Relaxed point defects in Pd3ZnO6 (Cmmm)

Each is one defect in a periodic cell, named by the atoms that it adds and removes. Nearby atoms may have rearranged, and its site needn't be the most stable one. Unless it was free, the lattice is the bulk crystal's, which may come from another functional.

One interstitial Pd atom (O48Pd25Zn8, charge +2), loosely relaxed in r2SCAN:
81
Lattice="-7.1174 0 6.2234 -7.1174 0 -6.2234 0 -9.9048 0" pbc="T T T"
Pd -8.865 -7.359 -4.655
O -7.106 -6.409 -4.695
O -7.105 -3.495 -4.692
Pd -8.865 -2.548 -4.645
O -5.688 -8.612 -3.16
O -5.07 -6.174 -3.169
O -5.069 -3.729 -3.164
O -8.595 -8.626 -3.137
O -9.198 -6.181 -3.111
Zn -7.156 -4.952 -3.143
O -9.196 -3.724 -3.104
O -8.594 -1.28 -3.12
O -5.689 -1.295 -3.141
Pd -7.138 -0.001 -3.136
O -3.608 -8.339 -1.709
O -3.609 -1.573 -1.693
O -10.696 -8.401 -1.574
Pd -8.923 -7.419 -1.573
Pd -5.413 -7.336 -1.631
O -7.164 -6.399 -1.579
O -7.165 -3.506 -1.575
Pd -5.413 -2.572 -1.619
Pd -8.922 -2.485 -1.561
O -10.694 -1.501 -1.559
Pd -4.513 -0.001 -0.821
O -5.767 -8.565 -0.054
O -12.717 -8.643 -0.036
O -8.681 -8.643 -0.017
O -1.405 -8.603 0.013
O -12.17 -6.199 -0.037
O -9.206 -6.201 -0.01
O -5.076 -6.177 -0.023
O -2.069 -6.187 -0.018
Pd -10.688 -4.951 -0.018
Zn -7.153 -4.951 0.003
Pd -3.571 -4.953 -0.019
O -12.169 -3.704 -0.034
O -9.208 -3.7 -0.005
O -5.074 -3.727 -0.019
O -2.066 -3.72 -0.015
O -12.714 -1.258 -0.021
O -8.681 -1.261 -0.002
O -5.764 -1.337 -0.039
O -1.402 -1.303 0.029
Pd -14.167 0.001 -0.026
Zn -10.711 0 -0.024
Pd -7.245 0 0.004
Zn -2.769 -0.001 0.741
O -10.691 -8.397 1.518
Pd -12.467 -7.415 1.516
Pd -8.915 -7.417 1.54
Pd -5.354 -7.398 1.541
O -7.136 -6.44 1.536
O -7.136 -3.462 1.54
Pd -12.465 -2.489 1.527
O -10.69 -1.503 1.537
O -3.539 -8.315 1.641
Pd -8.916 -2.485 1.553
Pd -5.352 -2.506 1.551
O -3.539 -1.585 1.654
Zn -10.502 -9.897 2.924
O -8.612 -8.649 3.088
O -5.646 -8.647 3.079
O -9.191 -6.201 3.107
O -5.074 -6.194 3.087
Pd -10.68 -4.953 3.106
Zn -7.15 -4.951 3.09
Pd -3.581 -4.952 3.09
O -9.193 -3.702 3.111
O -5.071 -3.707 3.091
O -8.612 -1.254 3.108
O -5.645 -1.256 3.096
Pd -7.128 0.001 3.092
Zn -3.761 0 3.236
Pd -5.349 -7.419 4.64
O -7.127 -6.44 4.649
Pd -8.89 -7.417 4.654
O -7.125 -3.463 4.651
Pd -8.89 -2.489 4.665
Pd -5.347 -2.483 4.651
Zn -7.111 -4.951 6.193

One interstitial Pd atom (O48Pd25Zn8, charge +4), loosely relaxed in r2SCAN:
81
Lattice="-7.1174 0 6.2234 -7.1174 0 -6.2234 0 -9.9048 0" pbc="T T T"
Pd -5.355 -7.447 -4.673
O -7.128 -6.489 -4.662
O -7.098 -3.496 -4.695
O -9.209 -3.683 -3.154
O -5.775 -1.19 -3.197
Pd -7.208 -9.862 -3.148
Zn -3.695 -9.825 -3.111
O -8.686 -8.65 -3.099
O -5.694 -8.627 -3.109
O -9.177 -6.215 -3.133
O -5.086 -6.223 -3.146
Zn -7.272 -4.994 -3.136
O -4.915 -3.609 -3.061
O -8.638 -1.266 -3.13
O -10.687 -8.388 -1.572
O -3.592 -8.392 -1.568
Pd -1.79 -7.47 -1.559
Pd -8.923 -7.418 -1.562
Pd -5.371 -7.405 -1.56
O -7.141 -6.424 -1.557
O -7.246 -3.501 -1.56
Pd -3.477 -3.333 -1.56
Pd -12.318 -2.498 -1.559
Pd -8.961 -2.473 -1.558
Pd -5.704 -2.277 -1.554
O -10.669 -1.395 -1.556
O -3.896 -1.296 -1.543
O -4.919 -3.612 -0.062
Pd -14.194 -9.894 0.013
Zn -10.685 -9.866 0.007
Pd -7.214 -9.861 0.039
Zn -3.691 -9.818 -0.011
O -12.724 -8.651 -0.018
O -1.493 -8.689 -0.007
O -8.689 -8.647 -0.029
O -5.696 -8.63 -0.016
O -2.048 -6.268 0.016
O -12.152 -6.214 -0.001
O -9.175 -6.215 0.015
O -5.085 -6.22 0.03
Zn -14.039 -5.096 0.047
Pd -10.651 -4.966 0.021
Zn -7.264 -4.996 0.012
O -12.057 -3.669 0.044
O -9.212 -3.678 0.028
O -2.145 -3.675 -0.034
O -12.716 -1.272 0
O -8.647 -1.261 0.019
O -1.334 -1.302 -0.043
O -5.79 -1.201 0.088
Pd -3.547 -5.106 0.232
O -3.581 -8.421 1.526
Pd -1.788 -7.468 1.548
O -7.129 -6.49 1.548
Pd -5.319 -2.452 1.547
Pd -1.777 -2.46 1.532
O -3.55 -1.438 1.487
O -10.698 -8.419 1.567
Pd -8.906 -7.469 1.552
Pd -5.356 -7.446 1.551
O -7.098 -3.499 1.57
Pd -12.432 -2.452 1.563
Pd -8.894 -2.464 1.576
O -10.665 -1.441 1.631
Pd -10.663 -5.108 2.89
Pd -7.081 -9.895 3.097
Zn -3.558 -9.871 3.095
O -8.612 -8.69 3.105
O -5.62 -8.649 3.112
O -9.165 -6.272 3.091
O -5.04 -6.21 3.102
Zn -6.941 -5.098 3.058
Pd -3.534 -4.967 3.081
O -9.256 -3.682 3.127
O -4.936 -3.668 3.055
O -5.605 -1.277 3.114
O -8.448 -1.302 3.161
Pd -5.331 -7.436 4.661
O -7.122 -6.498 4.668
O -6.809 -3.731 4.654
Pd -8.254 -2.494 4.671

One interstitial Pd atom (O48Pd25Zn8, charge -2), loosely relaxed in r2SCAN:
81
Lattice="-7.1174 0 6.2234 -7.1174 0 -6.2234 0 -9.9048 0" pbc="T T T"
Pd -7.108 -0.021 -6.144
Pd -5.367 -7.484 -4.676
O -7.123 -3.519 -4.695
Pd -8.869 -7.493 -4.622
O -7.118 -6.498 -4.642
Pd -8.901 -2.586 -4.581
O -5.637 -1.263 -3.46
O -5.083 -3.862 -3.35
Pd -7.124 -0.023 -3.21
O -8.609 -8.702 -3.052
O -5.631 -8.679 -3.104
O -9.179 -6.267 -3.089
O -5.083 -6.296 -3.133
Pd -10.666 -5.036 -3.054
Zn -6.969 -4.882 -3.085
O -8.603 -1.283 -3.115
Zn -10.673 -0.068 -3.089
O -9.159 -3.809 -3.032
O -7.076 -3.311 -1.551
Pd -8.894 -2.505 -1.568
Pd -5.614 -1.725 -1.598
O -10.676 -1.51 -1.575
O -3.556 -0.936 -1.569
O -10.676 -8.446 -1.54
O -3.555 -8.279 -1.539
Pd -12.459 -7.452 -1.542
Pd -8.892 -7.456 -1.538
Pd -5.359 -7.425 -1.533
O -7.13 -6.422 -1.543
Pd -3.575 -3.299 -1.531
Pd -10.689 -5.032 -0.07
O -12.201 -3.809 -0.134
O -9.193 -3.791 -0.093
O -12.749 -8.688 -0.029
O -8.602 -8.682 -0.006
O -5.634 -8.663 0.024
O -1.485 -8.68 0.014
O -12.181 -6.259 0.013
O -9.176 -6.242 0.009
Zn -7.177 -4.925 -0.036
Zn -0.128 -4.888 -0.041
O -4.818 -3.695 0.018
O -12.746 -1.274 -0.043
O -8.587 -1.29 -0.021
Zn -10.683 -0.069 -0.031
Zn -3.559 -9.768 0.081
O -2.026 -6.3 0.065
O -5.087 -6.24 0.06
Pd -7.121 -0.016 0.089
O -2.051 -3.859 0.171
Pd -3.522 -5.126 0.252
O -1.478 -1.266 0.299
O -5.621 -1.247 0.262
Pd -12.457 -2.586 1.416
O -10.689 -1.601 1.428
O -10.674 -8.441 1.515
O -7.121 -3.563 1.536
Pd -8.939 -2.555 1.47
O -3.561 -8.456 1.615
Pd -8.873 -7.455 1.556
Pd -5.363 -7.469 1.59
O -7.117 -6.48 1.576
Pd -5.299 -2.565 1.602
O -3.554 -1.596 1.64
O -8.633 -1.217 2.796
Pd -10.714 -5.107 2.861
Zn -10.67 -9.753 3.028
Pd -7.115 -0.007 3.01
O -8.595 -8.645 3.112
O -9.145 -6.215 3.094
O -5.057 -6.248 3.132
Zn -7.098 -4.904 3.14
O -9.429 -3.668 3.061
O -5.656 -1.293 3.087
O -5.623 -8.692 3.154
O -5.039 -3.789 3.161
O -7.163 -3.3 4.613
Pd -5.345 -2.501 4.633
Pd -8.871 -7.418 4.679
O -7.103 -6.411 4.681
Pd -8.625 -1.709 4.658

One interstitial Pd atom (O48Pd25Zn8, charge -1, atomic moments summing to 2.9 μB), loosely relaxed in r2SCAN:
81
Lattice="-7.1174 0 6.2234 -7.1174 0 -6.2234 0 -9.9048 0" pbc="T T T"
Pd -7.113 -0.018 -6.131
Pd -5.365 -7.472 -4.686
O -7.119 -6.489 -4.662
O -7.12 -3.541 -4.682
Pd -8.873 -7.474 -4.641
Pd -8.918 -2.579 -4.58
O -5.632 -1.252 -3.43
O -4.963 -3.779 -3.249
Pd -7.123 -0.015 -3.21
O -8.608 -8.686 -3.076
O -5.632 -8.667 -3.118
O -9.179 -6.254 -3.103
O -5.092 -6.263 -3.14
Pd -10.678 -5.034 -3.052
Zn -7.009 -4.887 -3.087
O -8.602 -1.278 -3.112
Zn -10.679 -0.065 -3.084
O -9.181 -3.795 -3.03
Pd -8.89 -7.45 -1.552
Pd -5.364 -7.428 -1.551
O -7.127 -6.411 -1.554
O -7.073 -3.289 -1.577
Pd -3.56 -3.24 -1.577
Pd -8.893 -2.496 -1.567
Pd -5.626 -1.714 -1.564
O -10.677 -1.512 -1.56
O -3.562 -0.966 -1.56
O -10.676 -8.438 -1.55
O -3.56 -8.294 -1.548
Pd -10.676 -5.034 -0.064
O -12.177 -3.797 -0.105
O -9.17 -3.8 -0.108
O -12.75 -8.683 -0.03
O -8.604 -8.683 -0.03
O -5.63 -8.67 0.007
O -1.487 -8.669 0.008
O -12.177 -6.253 0.003
O -9.175 -6.254 0.003
O -5.092 -6.264 0.042
O -2.029 -6.262 0.04
Zn -7.036 -4.903 -0.036
Zn -0.129 -4.89 -0.042
O -12.754 -1.28 -0.015
O -8.599 -1.28 -0.014
Zn -10.675 -0.068 -0.028
Zn -3.56 -9.776 0.092
O -4.97 -3.778 0.107
O -2.154 -3.774 0.109
Pd -7.123 -0.017 0.091
Pd -3.562 -5.107 0.241
O -5.636 -1.258 0.301
O -1.484 -1.256 0.301
Pd -12.439 -2.579 1.449
O -10.678 -8.449 1.507
Pd -8.878 -7.472 1.539
O -7.117 -3.545 1.542
Pd -8.913 -2.582 1.45
O -10.676 -1.61 1.452
O -3.559 -8.451 1.609
Pd -5.361 -7.476 1.582
O -7.119 -6.493 1.566
Pd -5.323 -2.583 1.64
O -3.561 -1.604 1.645
Pd -10.676 -5.116 2.849
O -8.602 -1.257 2.795
Zn -10.678 -9.77 3.021
O -9.269 -3.783 2.974
Pd -7.113 -0.019 3.016
O -8.605 -8.67 3.105
O -5.627 -8.69 3.149
O -9.149 -6.267 3.084
O -5.058 -6.256 3.12
Zn -7.2 -4.895 3.138
O -5.636 -1.282 3.111
O -5.062 -3.799 3.194
Pd -8.872 -7.43 4.671
Pd -5.345 -7.45 4.673
O -7.11 -6.415 4.669
O -7.162 -3.295 4.654
Pd -5.342 -2.498 4.659
Pd -8.61 -1.714 4.66

One interstitial O atom (O49Pd24Zn8, charge +2), loosely relaxed in r2SCAN:
81
Lattice="-7.1174 0 6.2234 -7.1174 0 -6.2234 0 -9.9048 0" pbc="T T T"
Pd -8.893 -7.435 -4.654
Pd -5.345 -7.434 -4.675
O -7.12 -6.44 -4.661
O -7.118 -3.421 -4.679
Pd -8.885 -2.437 -4.651
O -5.078 -3.698 -3.241
Zn -10.677 -9.897 -3.106
Pd -7.106 -9.893 -3.083
O -8.587 -8.634 -3.098
O -5.62 -8.641 -3.102
O -9.191 -6.195 -3.117
O -5.048 -6.207 -3.145
Zn -7.116 -4.941 -3.119
O -9.188 -3.683 -3.131
O -5.631 -1.26 -3.095
O -8.602 -1.224 -3.091
O -10.678 -8.4 -1.558
O -3.56 -8.408 -1.556
Pd -8.896 -7.414 -1.552
Pd -5.323 -7.416 -1.552
Pd -1.799 -7.414 -1.552
O -7.109 -6.426 -1.55
O -3.532 -4.36 -1.564
O -7.11 -3.473 -1.568
Pd -8.895 -2.462 -1.567
Pd -5.323 -2.503 -1.566
Pd -1.797 -2.506 -1.566
O -10.678 -1.489 -1.561
O -3.559 -1.493 -1.562
Zn -10.677 -9.895 -0.012
Pd -7.108 -9.893 -0.035
O -12.767 -8.634 -0.012
O -8.59 -8.634 -0.012
O -5.622 -8.642 -0.008
O -1.499 -8.643 -0.009
O -12.166 -6.194 0.018
O -9.19 -6.193 0.017
O -5.047 -6.207 0.044
O -2.076 -6.207 0.047
Pd -10.678 -4.937 0.041
Zn -7.119 -4.941 0.001
Zn -0.002 -4.942 0.002
O -12.168 -3.682 -0.007
O -9.186 -3.682 -0.007
O -5.633 -1.261 -0.032
O -1.487 -1.263 -0.032
O -12.754 -1.224 -0.032
O -8.602 -1.223 -0.035
Zn -3.559 -0.001 -0.002
O -5.076 -3.693 0.102
O -2.041 -3.694 0.109
Pd -3.562 -4.954 0.216
O -10.678 -8.415 1.541
Pd -8.894 -7.434 1.548
O -7.118 -3.422 1.541
Pd -12.468 -2.438 1.522
Pd -8.884 -2.437 1.52
O -10.677 -1.46 1.537
O -3.56 -8.416 1.57
Pd -5.345 -7.433 1.569
O -7.119 -6.44 1.562
Pd -5.352 -2.437 1.569
O -3.559 -1.461 1.564
Pd -10.679 -4.957 2.883
O -9.158 -3.698 2.975
Pd -7.131 -9.893 3.141
O -8.615 -8.64 3.122
O -5.651 -8.634 3.125
O -9.193 -6.208 3.077
O -5.049 -6.194 3.108
Zn -7.121 -4.942 3.104
Pd -3.561 -4.939 3.059
O -5.05 -3.682 3.092
O -8.603 -1.263 3.13
O -5.636 -1.225 3.13
Zn -10.678 -0.001 3.108
Pd -5.343 -7.414 4.671
O -7.13 -6.426 4.674
O -7.128 -3.476 4.656
Pd -5.345 -2.461 4.657
Pd -7.131 -9.894 6.186

One interstitial O atom (O49Pd24Zn8, charge +1, atomic moments summing to 0.9 μB), loosely relaxed in r2SCAN:
81
Lattice="-7.1174 0 6.2234 -7.1174 0 -6.2234 0 -9.9048 0" pbc="T T T"
Pd -8.888 -7.436 -4.653
Pd -5.349 -7.435 -4.675
O -7.119 -6.44 -4.662
O -7.119 -3.422 -4.68
Pd -8.881 -2.435 -4.652
O -5.044 -6.206 -3.155
O -5.074 -3.696 -3.249
Zn -10.677 -9.895 -3.106
Pd -7.104 -9.893 -3.084
O -8.587 -8.636 -3.096
O -5.617 -8.64 -3.098
O -9.191 -6.194 -3.116
Zn -7.112 -4.94 -3.119
O -9.187 -3.681 -3.13
O -5.628 -1.26 -3.092
O -8.6 -1.222 -3.09
O -10.678 -8.399 -1.556
O -3.56 -8.406 -1.556
Pd -8.895 -7.41 -1.553
Pd -5.316 -7.404 -1.552
Pd -1.804 -7.403 -1.552
O -7.106 -6.425 -1.551
O -3.54 -4.423 -1.564
O -7.106 -3.472 -1.568
Pd -8.893 -2.464 -1.566
Pd -5.316 -2.51 -1.565
Pd -1.803 -2.512 -1.565
O -10.678 -1.487 -1.561
O -3.559 -1.495 -1.56
Zn -10.677 -9.893 -0.011
Pd -7.106 -9.892 -0.036
O -12.767 -8.634 -0.014
O -8.589 -8.634 -0.015
O -5.619 -8.641 -0.012
O -1.502 -8.641 -0.012
O -12.166 -6.193 0.016
O -9.189 -6.193 0.016
Pd -10.678 -4.937 0.02
Zn -7.116 -4.94 -0.001
Zn -0.005 -4.94 0
O -12.168 -3.681 -0.009
O -9.186 -3.681 -0.009
O -5.631 -1.261 -0.036
O -1.489 -1.262 -0.035
O -12.755 -1.222 -0.034
O -8.601 -1.221 -0.036
Zn -3.559 -0.001 -0.001
O -5.044 -6.207 0.055
O -2.077 -6.207 0.057
O -5.072 -3.693 0.109
O -2.047 -3.693 0.114
Pd -3.561 -4.952 0.253
O -10.678 -8.414 1.543
Pd -8.889 -7.435 1.549
O -7.118 -3.422 1.541
Pd -12.472 -2.436 1.522
Pd -8.882 -2.436 1.52
O -10.677 -1.461 1.535
O -3.56 -8.414 1.569
Pd -5.351 -7.436 1.57
O -7.12 -6.44 1.562
Pd -5.356 -2.435 1.569
O -3.56 -1.462 1.565
Pd -10.679 -4.954 2.849
O -9.162 -3.697 2.97
Pd -7.133 -9.893 3.139
O -8.618 -8.639 3.126
O -5.65 -8.636 3.127
O -9.196 -6.207 3.067
O -5.049 -6.194 3.107
Zn -7.125 -4.94 3.104
Pd -3.561 -4.937 3.09
O -5.052 -3.681 3.093
O -8.607 -1.262 3.131
O -5.637 -1.224 3.132
Zn -10.677 -0.002 3.108
Pd -5.343 -7.41 4.671
O -7.132 -6.425 4.673
O -7.131 -3.473 4.656
Pd -5.345 -2.464 4.658
Pd -7.132 -9.892 6.187

Zn in place of one O atom (O47Pd24Zn9, charge +2), loosely relaxed in r2SCAN:
80
Lattice="-7.1174 0 6.2234 -7.1174 0 -6.2234 0 -9.9048 0" pbc="T T T"
Pd -5.531 -7.344 -4.684
O -7.261 -6.369 -4.662
O -7.068 -3.396 -4.683
Pd -8.853 -2.473 -4.679
O -9.149 -3.763 -3.163
Pd -7.142 -9.892 -3.102
Zn -3.601 -9.897 -3.083
O -8.706 -8.706 -3.12
O -5.756 -8.553 -3.119
O -9.306 -6.259 -3.073
O -5.147 -6.108 -3.078
Zn -7.135 -4.944 -3.122
Pd -3.601 -4.941 -3.123
O -5.009 -3.616 -3.148
O -8.53 -1.327 -3.093
O -5.578 -1.165 -3.107
O -10.846 -8.413 -1.558
O -3.651 -8.397 -1.579
Pd -8.997 -7.492 -1.552
Pd -5.425 -7.373 -1.558
Pd -1.888 -7.432 -1.577
O -7.232 -6.472 -1.551
O -7.034 -3.528 -1.579
Pd -8.789 -2.608 -1.592
Pd -5.282 -2.427 -1.564
O -10.565 -1.524 -1.571
O -3.509 -1.468 -1.561
Pd -12.408 -2.388 -1.546
Zn -3.565 -9.882 0
Pd -0.023 -9.719 0.003
Zn -11.848 -9.13 -0.019
O -8.651 -8.773 -0.009
O -5.669 -8.575 -0.005
O -1.594 -8.623 -0.004
O -9.317 -6.301 0
O -2.175 -6.224 -0.003
O -12.326 -6.129 -0.004
O -5.125 -6.136 0
Pd -10.725 -4.968 0.005
Zn -7.146 -5.003 -0.002
Pd -3.589 -4.919 0.002
Zn -0.049 -4.876 -0.001
O -9.123 -3.832 -0.003
O -2.046 -3.705 -0.002
O -12.112 -3.602 0
O -5.005 -3.625 0
O -8.293 -1.501 0.006
O -5.51 -1.193 0.003
O -1.425 -1.239 -0.005
O -12.701 -1.061 0.008
Zn -9.94 -0.494 0.017
Pd -7.028 -0.012 -0.006
O -10.844 -8.429 1.532
Pd -9 -7.495 1.543
Pd -5.427 -7.372 1.549
O -7.235 -6.475 1.549
O -3.652 -8.394 1.564
Pd -1.889 -7.428 1.567
O -7.032 -3.532 1.579
Pd -8.787 -2.614 1.598
Pd -12.408 -2.39 1.554
Pd -5.281 -2.424 1.569
O -10.564 -1.53 1.595
O -3.507 -1.463 1.569
Pd -7.14 -9.893 3.106
Zn -3.585 -9.898 3.086
O -8.707 -8.711 3.105
O -5.757 -8.553 3.102
O -9.31 -6.266 3.071
O -5.155 -6.101 3.074
Zn -7.13 -4.944 3.119
Pd -3.599 -4.938 3.126
O -5.003 -3.612 3.146
O -8.523 -1.331 3.105
O -5.573 -1.162 3.121
O -9.156 -3.766 3.164
Pd -5.534 -7.337 4.665
O -7.264 -6.367 4.657
O -7.066 -3.399 4.676
Pd -8.854 -2.477 4.679

Zn in place of one O atom (O47Pd24Zn9, charge -2), loosely relaxed in r2SCAN:
80
Lattice="-7.1174 0 6.2234 -7.1174 0 -6.2234 0 -9.9048 0" pbc="T T T"
Zn -7.134 -4.962 -6.2
Pd -7.008 -9.672 -6.056
Pd -5.46 -7.562 -4.763
O -7.165 -6.432 -4.67
O -7.096 -3.459 -4.615
Pd -8.852 -2.465 -4.644
Pd -5.32 -2.461 -4.608
Zn -10.305 -9.888 -3.275
O -8.601 -8.644 -3.15
Pd -7.092 -9.898 -3.074
Zn -3.624 -9.895 -3.086
O -5.641 -8.638 -3.106
O -9.249 -6.204 -3.128
O -5.086 -6.137 -3.06
Zn -7.045 -4.972 -3.102
Pd -3.579 -4.944 -3.073
O -9.169 -3.714 -3.085
O -5.039 -3.677 -3.054
O -8.565 -1.263 -3.07
O -5.584 -1.218 -3.054
O -3.586 -8.408 -1.558
Pd -8.945 -7.444 -1.584
Pd -5.366 -7.397 -1.579
Pd -1.824 -7.404 -1.582
O -7.164 -6.437 -1.575
Zn -12.232 -9.852 -1.524
O -10.758 -8.51 -1.549
O -7.087 -3.471 -1.521
Pd -12.477 -2.539 -1.498
Pd -8.879 -2.518 -1.526
Pd -5.305 -2.453 -1.516
Pd -1.74 -2.476 -1.518
O -10.696 -1.485 -1.526
O -3.509 -1.465 -1.507
Zn -3.565 -9.874 -0.018
O -8.597 -8.685 -0.029
O -5.645 -8.642 -0.039
O -1.475 -8.579 -0.003
O -12.252 -6.276 0.007
O -9.256 -6.257 -0.037
O -5.074 -6.157 -0.043
O -2.098 -6.179 -0.023
Pd -10.729 -5.01 0.02
Zn -7.132 -4.96 -0.01
Pd -3.558 -4.92 0.004
O -9.205 -3.765 0.021
O -5.021 -3.669 0.019
O -2.045 -3.682 0.043
O -8.55 -1.307 0.044
O -5.584 -1.22 0.016
O -1.325 -1.238 0.026
Pd -7.088 -0.009 -0.008
O -12.172 -3.714 0.082
O -12.723 -1.158 0.087
Zn -10.265 -0.118 0.164
O -10.758 -8.536 1.468
O -3.585 -8.391 1.525
Pd -8.976 -7.461 1.52
Pd -5.386 -7.385 1.495
Pd -1.819 -7.383 1.531
O -7.194 -6.449 1.501
O -7.083 -3.484 1.56
Pd -8.871 -2.546 1.593
Pd -5.314 -2.442 1.566
O -10.632 -1.546 1.622
O -3.513 -1.452 1.554
O -5.121 -6.066 2.91
Pd -7.207 -9.889 3.04
O -8.695 -8.655 3.085
O -5.765 -8.561 3.055
O -9.262 -6.233 3.067
Zn -7.052 -4.974 3.078
Pd -3.583 -4.916 3.057
O -9.172 -3.737 3.146
O -5.031 -3.653 3.094
O -8.602 -1.297 3.116
O -5.71 -1.255 3.158
O -7.197 -6.379 4.636
Pd -5.47 -7.414 4.688
O -7.109 -3.515 4.69

Zn in place of one O atom (O47Pd24Zn9, charge +1, atomic moments summing to 1 μB), loosely relaxed in r2SCAN:
80
Lattice="-7.1174 0 6.2234 -7.1174 0 -6.2234 0 -9.9048 0" pbc="T T T"
Pd -5.535 -7.37 -4.674
O -7.266 -6.376 -4.653
O -7.063 -3.401 -4.682
Pd -8.848 -2.477 -4.678
O -9.133 -3.768 -3.159
Pd -7.14 -9.892 -3.097
Zn -3.6 -9.892 -3.084
O -8.704 -8.706 -3.122
O -5.756 -8.552 -3.099
O -9.319 -6.264 -3.078
Zn -7.115 -4.956 -3.117
Pd -3.598 -4.929 -3.099
O -5.001 -3.604 -3.145
O -8.527 -1.329 -3.093
O -5.574 -1.163 -3.107
O -5.16 -6.067 -3.026
O -10.836 -8.445 -1.557
O -3.652 -8.394 -1.577
Pd -9.007 -7.497 -1.551
Pd -5.429 -7.366 -1.551
Pd -1.887 -7.428 -1.575
O -7.029 -3.525 -1.574
Pd -8.789 -2.612 -1.59
Pd -5.278 -2.423 -1.564
O -10.563 -1.53 -1.572
O -3.504 -1.465 -1.563
O -7.242 -6.472 -1.543
Pd -12.406 -2.387 -1.545
Zn -3.57 -9.871 -0.002
Pd -0.024 -9.724 0.013
Zn -11.873 -9.114 -0.014
O -8.647 -8.775 -0.008
O -5.667 -8.59 -0.009
O -1.591 -8.622 -0.004
O -9.332 -6.311 0
O -12.333 -6.151 0
O -2.175 -6.223 -0.002
O -5.127 -6.128 -0.005
Pd -10.734 -4.977 0.008
Zn -7.149 -5.003 -0.002
Pd -3.585 -4.916 0.003
Zn -0.038 -4.897 -0.002
O -9.127 -3.838 -0.003
O -2.039 -3.708 -0.003
O -12.114 -3.606 -0.001
O -4.999 -3.619 0
O -8.309 -1.495 0.008
O -5.51 -1.195 0.004
O -1.425 -1.242 -0.005
O -12.7 -1.065 0.01
Zn -9.955 -0.48 0.013
Pd -7.031 -0.019 -0.002
O -10.836 -8.457 1.538
Pd -9.006 -7.5 1.543
Pd -5.43 -7.363 1.538
O -7.244 -6.475 1.537
O -3.654 -8.391 1.56
Pd -1.89 -7.427 1.567
O -7.029 -3.527 1.576
Pd -8.789 -2.615 1.596
Pd -12.406 -2.39 1.553
Pd -5.278 -2.42 1.569
O -10.564 -1.534 1.591
O -3.503 -1.46 1.569
O -5.171 -6.052 3.003
Pd -7.137 -9.889 3.102
Zn -3.591 -9.89 3.085
O -8.703 -8.708 3.107
O -5.758 -8.543 3.085
O -9.32 -6.268 3.074
Zn -7.108 -4.955 3.114
Pd -3.597 -4.924 3.104
O -4.995 -3.597 3.143
O -8.52 -1.331 3.102
O -5.57 -1.158 3.122
O -9.143 -3.769 3.158
Pd -5.534 -7.354 4.66
O -7.268 -6.366 4.652
O -7.061 -3.401 4.675
Pd -8.848 -2.479 4.677

Zn in place of one O atom (O47Pd24Zn9, charge -1, atomic moments summing to 1 μB), loosely relaxed in r2SCAN:
80
Lattice="-7.1174 0 6.2234 -7.1174 0 -6.2234 0 -9.9048 0" pbc="T T T"
Pd -7.007 -9.673 -6.082
O -7.161 -6.435 -4.674
Pd -8.856 -2.465 -4.65
O -7.101 -3.452 -4.622
Pd -5.321 -2.453 -4.613
Zn -10.294 -9.89 -3.288
Pd -7.089 -9.899 -3.08
Zn -3.624 -9.892 -3.088
O -8.598 -8.647 -3.146
O -5.641 -8.635 -3.117
O -9.237 -6.208 -3.124
O -5.085 -6.149 -3.071
Zn -7.052 -4.971 -3.108
Pd -3.583 -4.946 -3.089
O -9.175 -3.713 -3.093
O -5.044 -3.678 -3.072
O -8.561 -1.27 -3.071
O -5.585 -1.219 -3.06
Zn -12.208 -9.853 -1.552
O -10.765 -8.483 -1.551
O -3.587 -8.406 -1.562
Pd -8.935 -7.444 -1.58
Pd -5.365 -7.401 -1.58
Pd -1.826 -7.403 -1.581
O -7.16 -6.441 -1.572
O -7.092 -3.472 -1.527
Pd -12.473 -2.541 -1.496
Pd -8.878 -2.518 -1.53
Pd -5.31 -2.459 -1.523
Pd -1.745 -2.474 -1.518
O -10.687 -1.495 -1.524
O -3.518 -1.472 -1.511
Zn -3.59 -9.879 -0.025
O -8.598 -8.684 -0.026
O -5.643 -8.643 -0.034
O -1.475 -8.582 -0.007
O -12.246 -6.251 0.009
O -9.249 -6.252 -0.035
O -5.073 -6.17 -0.03
O -2.102 -6.184 -0.016
Pd -10.719 -4.998 0.015
Zn -7.136 -4.963 -0.006
Zn -0.033 -4.951 0.028
Pd -3.564 -4.925 0
O -9.193 -3.76 0.018
O -5.026 -3.672 0.016
O -2.054 -3.682 0.037
O -8.548 -1.309 0.043
O -5.589 -1.229 0.015
O -1.339 -1.235 0.023
Pd -7.087 -0.011 -0.004
O -12.168 -3.708 0.088
O -12.711 -1.139 0.078
Zn -10.265 -0.115 0.17
O -10.753 -8.523 1.465
O -3.583 -8.396 1.524
Pd -12.564 -7.539 1.456
Pd -8.969 -7.458 1.522
Pd -5.384 -7.398 1.508
Pd -1.812 -7.39 1.534
O -7.186 -6.45 1.513
O -7.083 -3.485 1.566
Pd -8.87 -2.542 1.596
Pd -5.316 -2.453 1.569
O -10.631 -1.544 1.622
O -3.519 -1.459 1.552
Pd -7.21 -9.894 3.049
O -5.11 -6.101 2.955
O -8.696 -8.655 3.088
O -5.772 -8.567 3.075
O -9.263 -6.233 3.068
Zn -7.055 -4.968 3.085
Pd -3.579 -4.931 3.07
O -5.032 -3.67 3.099
O -8.61 -1.295 3.122
O -9.179 -3.732 3.152
O -5.713 -1.263 3.159
O -7.2 -6.367 4.645
Pd -5.469 -7.382 4.693
O -7.11 -3.504 4.694
